Relaxed point defects in NiMgSiO4 (Pnma)

Each is one defect in a periodic cell, named by the atoms that it adds and removes. Nearby atoms may have rearranged, and its site needn't be the most stable one. Unless it was free, the lattice is the bulk crystal's, which may come from another functional.

One O vacancy (Mg16Ni16O63Si16), relaxed in r2SCAN+U:
111
Lattice="0 -5.9441 -9.4777 0 0 18.9554 -10.2075 11.8882 9.4777" pbc="T T T"
Si -0.95 -4.469 -6.759
O -1.67 -3.177 -6.053
Ni -0.005 -2.975 -4.747
O -0.957 -4.453 -3.626
Mg -2.298 -1.485 -2.322
Si -0.944 -4.439 -2.003
O -1.662 -3.142 -1.301
O -6.762 2.785 -1.067
O -4.544 1.48 -1.038
Si -6.057 1.486 -0.362
Ni 0.001 -5.927 -0.002
Ni -0.016 -2.882 0.028
Ni -0.016 -0.089 0.028
Mg -2.81 1.485 0.05
O -0.957 -4.429 1.101
O -3.434 -0.197 1.069
O -6.062 1.486 1.257
O -8.562 5.751 1.29
Ni -5.106 2.972 2.366
Mg -2.343 -1.486 2.457
Si -0.95 -4.446 2.719
O -1.658 -3.14 3.415
O -1.658 0.169 3.415
O -9.651 7.429 3.403
O -4.151 4.459 3.474
O -4.546 1.485 3.7
O -6.769 2.78 3.667
O -6.769 6.137 3.667
Si -6.059 1.485 4.377
Ni -0.002 -2.965 4.732
Ni -0.002 -0.006 4.732
Mg -7.416 4.459 4.654
Mg -2.816 1.491 4.798
Si -4.165 4.459 5.093
O -3.446 -0.189 5.801
O -3.452 3.164 5.8
O -5.678 4.459 5.765
O -0.957 -4.462 5.852
O -6.064 1.486 5.996
O -8.555 5.755 6.037
O -0.568 -1.486 6.07
Ni -5.114 2.974 7.103
Ni -5.114 5.943 7.103
Mg -7.925 7.435 7.054
Mg -2.288 -1.486 7.168
Si -0.944 -4.476 7.474
O -1.66 -3.176 8.173
O -1.66 0.205 8.173
O -4.156 4.459 8.214
O -9.647 7.456 8.158
O -9.236 10.403 8.347
O -4.544 1.493 8.44
O -6.77 2.782 8.41
O -6.77 6.135 8.41
Si -6.057 1.487 9.115
Mg -7.403 4.459 9.418
Ni 0.001 -2.988 9.476
Mg -2.81 1.488 9.527
Si -4.155 4.459 9.832
O -3.444 -0.188 10.538
O -3.433 3.17 10.546
O -5.665 4.459 10.51
O -0.957 -4.487 10.579
O -6.061 1.487 10.735
O -0.567 -1.486 10.802
O -8.551 5.756 10.78
O -8.562 9.111 10.768
Si -9.37 10.403 11.426
Ni -5.114 2.971 11.845
Ni -5.114 5.946 11.845
Mg -7.926 7.442 11.784
Mg -2.294 -1.486 11.898
O -1.67 0.206 12.902
O -9.651 7.432 12.881
O -4.164 4.459 12.961
O -6.767 2.785 13.146
O -6.767 6.133 13.147
O -9.29 10.403 13.072
O -4.546 1.488 13.177
Si -6.059 1.488 13.854
Ni -0.006 0.004 14.209
Mg -7.4 4.459 14.152
Mg -2.816 1.482 14.276
Si -4.163 4.459 14.582
O -3.452 -0.19 15.278
O -3.446 3.162 15.278
O -5.672 4.459 15.257
O -0.566 -1.486 15.539
O -6.064 1.487 15.474
O -8.549 5.756 15.505
O -8.555 9.106 15.515
Si -9.263 10.403 16.224
Mg -7.925 7.426 16.532
Ni -5.107 2.971 16.587
Ni -5.107 5.946 16.587
O -9.647 7.406 17.636
O -1.662 0.171 17.654
O -4.147 4.459 17.692
O -9.259 10.403 17.843
O -6.762 6.132 17.889
Mg -7.403 4.459 18.91
Si -4.155 4.459 19.311
O -3.444 3.161 20.016
O -5.665 4.459 19.99
O -8.551 9.105 20.257
Si -9.264 10.403 20.959
Ni -5.106 5.945 21.321
Mg -7.926 7.419 21.262
O -9.263 10.403 22.578
O -8.549 9.105 24.983
Si -9.259 10.403 25.686
